Relaxed structures from a DFT study of one Ga atom on free-standing pristine monolayer 1T-HfS2

They can include metastable forms and reference structures, such as a clean host or a free molecule. Learned potentials proposed many of the starting structures, and made any amorphous part.

A slab (GaHf16S32, net moment 1 μB), relaxed in r2SCAN+rVV10:
49
Lattice="14.5334 0 0 -7.2667 12.5863 0 0 0 17" pbc="T T F"
S 0.934 2.629 6.202
S 11.785 2.634 6.22
S -0.907 5.768 6.23
S -2.726 8.918 6.23
S 0.911 8.918 6.24
S 4.551 8.889 6.207
S 8.172 8.89 6.22
S -4.524 12.083 6.202
S 2.706 12.085 6.206
S 6.364 12.067 6.183
S 4.562 2.635 6.267
S 8.159 2.634 6.254
S 2.741 5.762 6.257
S 6.36 5.751 6.254
S 9.977 5.762 6.258
S -0.908 12.082 6.256
Hf -0.908 1.602 7.575
Hf -6.337 11.001 7.572
Hf 4.517 11.001 7.566
Hf 2.753 1.592 7.656
Hf 6.354 1.57 7.728
Hf 9.951 1.596 7.657
Hf -2.726 4.729 7.673
Hf 0.908 4.729 7.676
Hf 4.533 4.72 7.725
Hf 8.178 4.724 7.729
Hf 6.355 7.823 7.657
Hf -4.535 7.865 7.675
Hf -0.912 7.867 7.67
Hf 2.716 7.864 7.676
Hf -2.72 11.014 7.674
Hf 0.898 11.008 7.674
S 0.874 0.505 9.088
S 4.518 0.517 9.137
S 8.192 0.516 9.124
S 11.842 0.502 9.097
S -0.913 3.638 9.087
S 2.707 3.656 9.137
S 10.005 3.655 9.137
S -2.728 6.817 9.113
S 0.906 6.818 9.123
S 4.542 6.837 9.125
S 8.167 6.839 9.137
S -4.574 9.98 9.086
S -0.91 9.965 9.121
S 2.749 9.981 9.084
S 6.355 10.007 9.095
S 6.353 3.67 9.154
Ga 6.344 12.054 10.817

A slab (GaHf16S32, net moment 1 μB), relaxed in r2SCAN+rVV10:
49
Lattice="14.5334 0 0 -7.2667 12.5863 0 0 0 17" pbc="T T F"
S 6.306 12.092 6.138
S 9.982 5.742 6.246
S 8.17 8.85 6.164
S -4.491 12.096 6.152
S -0.888 12.084 6.244
S 0.909 2.616 6.254
S 4.568 2.629 6.266
S 8.174 2.62 6.296
S 11.776 2.628 6.264
S 6.364 5.742 6.258
S -0.915 5.761 6.257
S 2.731 5.762 6.253
S -2.727 8.911 6.251
S 0.908 8.922 6.262
S 4.544 8.91 6.253
S 2.701 12.085 6.253
Hf 8.171 11.014 7.391
Hf 13.595 1.595 7.645
Hf -2.696 11.033 7.642
Hf 4.507 11.031 7.64
Hf 2.75 1.593 7.655
Hf 6.367 1.583 7.735
Hf 9.979 1.582 7.736
Hf -2.728 4.725 7.713
Hf 0.905 4.73 7.692
Hf 4.539 4.722 7.717
Hf 8.172 4.713 7.733
Hf 6.354 7.834 7.661
Hf 9.99 7.833 7.654
Hf -0.91 7.868 7.683
Hf 2.72 7.867 7.687
Hf 0.904 11.011 7.71
S 0.904 0.449 9.05
S 4.513 0.508 9.12
S 11.833 0.51 9.117
S -0.906 3.647 9.135
S 2.716 3.65 9.132
S -2.741 6.84 9.123
S 0.904 6.822 9.128
S 4.553 6.839 9.128
S 8.174 6.852 9.125
S -4.612 10.009 9.056
S -0.934 9.972 9.126
S 2.747 9.976 9.132
S 6.422 10.01 9.053
S 8.173 0.518 9.163
S 6.35 3.677 9.18
S 9.997 3.677 9.171
Ga -6.348 11 10.862

A slab (GaHf16S32, net moment 1 μB), relaxed in r2SCAN+rVV10:
49
Lattice="14.5334 0 0 -7.2667 12.5863 0 0 0 17" pbc="T T F"
S 4.552 2.63 6.136
S 0.817 2.639 6.165
S 11.751 2.624 6.245
S 8.146 8.868 6.246
S -4.574 11.977 6.167
S 8.159 2.626 6.262
S 2.68 5.744 6.254
S 9.952 5.748 6.298
S -0.973 5.756 6.271
S 6.351 5.756 6.263
S -2.769 8.869 6.271
S 0.861 8.889 6.256
S 4.509 8.89 6.264
S -0.954 12.037 6.254
S 2.685 12.049 6.264
S 6.319 12.041 6.255
Hf 2.686 1.553 7.396
Hf 6.349 1.569 7.643
Hf 4.531 4.718 7.644
Hf 9.953 1.55 7.714
Hf 13.552 1.571 7.652
Hf 0.842 4.718 7.663
Hf 8.146 4.705 7.738
Hf 11.759 4.705 7.738
Hf -0.947 7.847 7.724
Hf 6.318 7.848 7.716
Hf 9.953 7.836 7.739
Hf 2.688 7.851 7.692
Hf -2.762 10.96 7.664
Hf 0.875 10.992 7.692
Hf 4.501 10.992 7.688
Hf 8.135 10.954 7.654
S 0.939 0.545 9.063
S 4.439 0.548 9.054
S 8.111 0.513 9.138
S 11.792 0.507 9.126
S -0.92 3.633 9.129
S 2.692 3.574 9.054
S 6.291 3.634 9.121
S 0.879 6.775 9.133
S 4.498 6.771 9.139
S 2.688 9.945 9.132
S -4.582 9.976 9.13
S -0.961 9.963 9.133
S 6.333 9.962 9.127
S 9.952 3.642 9.168
S -2.757 6.8 9.186
S 8.128 6.801 9.169
Ga 2.664 1.546 10.864

A slab (GaHf16S32, net moment 1 μB), relaxed in r2SCAN+rVV10:
49
Lattice="14.5334 0 0 -7.2667 12.5863 0 0 0 17" pbc="T T F"
S 0.878 2.626 6.197
S 4.564 2.633 6.218
S 8.185 2.635 6.25
S 2.719 5.766 6.229
S -2.742 8.888 6.201
S 0.902 8.918 6.236
S 4.541 8.917 6.225
S 8.176 8.889 6.218
S -4.552 12.064 6.181
S -0.894 12.087 6.209
S 6.337 12.081 6.204
S 11.787 2.635 6.265
S -0.927 5.761 6.254
S 6.372 5.761 6.257
S 9.985 5.751 6.258
S 2.723 12.083 6.254
Hf 2.72 1.601 7.57
Hf -2.704 11.002 7.563
Hf 8.146 10.998 7.571
Hf 6.398 1.599 7.66
Hf 9.992 1.569 7.723
Hf 13.594 1.596 7.656
Hf -2.723 4.722 7.722
Hf 0.906 4.731 7.673
Hf 4.536 4.727 7.669
Hf 8.171 4.726 7.73
Hf 9.991 7.828 7.66
Hf -0.904 7.863 7.672
Hf 2.726 7.87 7.666
Hf 6.346 7.861 7.673
Hf 0.912 11.007 7.67
Hf 4.534 11.015 7.675
S 0.941 0.506 9.086
S 4.502 0.502 9.096
S 8.158 0.516 9.123
S 11.828 0.519 9.138
S 2.728 3.64 9.084
S -0.893 3.658 9.132
S 6.34 3.658 9.133
S -2.726 6.836 9.124
S 0.908 6.818 9.121
S 4.54 6.816 9.11
S 8.178 6.839 9.141
S -4.542 10.008 9.092
S -0.935 9.981 9.081
S 2.723 9.964 9.115
S 6.387 9.98 9.086
S 9.995 3.67 9.154
Ga -4.532 12.064 10.819

A slab (GaHf16S32, net moment 1 μB), relaxed in r2SCAN+rVV10:
49
Lattice="14.5334 0 0 -7.2667 12.5863 0 0 0 17" pbc="T T F"
S 0.62 2.74 6.705
S -4.58 11.764 6.716
S 11.691 2.668 6.994
S -0.949 5.763 7.026
S 8.153 8.796 6.995
S -2.751 8.888 7.023
S 0.906 8.917 6.998
S 4.542 8.871 7.023
S 6.306 12.032 6.951
S 2.685 12.086 7.027
S 2.786 5.685 7.12
S 9.926 5.734 7.122
S -0.948 12.155 7.123
S 8.118 2.645 7.181
S 6.349 5.709 7.188
Ga 2.235 1.3 7.294
S 4.466 2.578 7.516
Hf 13.5 1.593 8.333
Hf 8.129 10.902 8.333
Hf 0.851 4.766 8.427
Hf -0.923 7.86 8.439
Hf -2.717 10.941 8.435
Hf 4.524 11.008 8.412
Hf 9.98 1.56 8.533
Hf 11.762 4.717 8.522
Hf 9.966 7.83 8.525
Hf 2.713 7.882 8.454
Hf 6.34 7.865 8.533
Hf 0.913 10.999 8.458
Hf 6.454 1.563 8.707
Hf 8.162 4.711 8.666
Hf 4.578 4.808 8.706
S 0.998 0.581 9.623
Hf 3.14 1.812 9.654
S 11.854 0.504 9.886
S -0.881 3.612 9.85
S -2.715 6.825 9.939
S 0.874 6.828 9.878
S -0.916 9.931 9.878
S -4.584 10.023 9.853
S 2.723 9.963 9.889
S 6.362 10.017 9.879
S 8.277 0.447 10.025
S 10.035 3.654 10.012
S 4.523 6.947 10.022
S 8.179 6.867 10.016
S 6.373 3.685 10.16
S 4.844 0.266 10.295
S 2.648 4.06 10.288
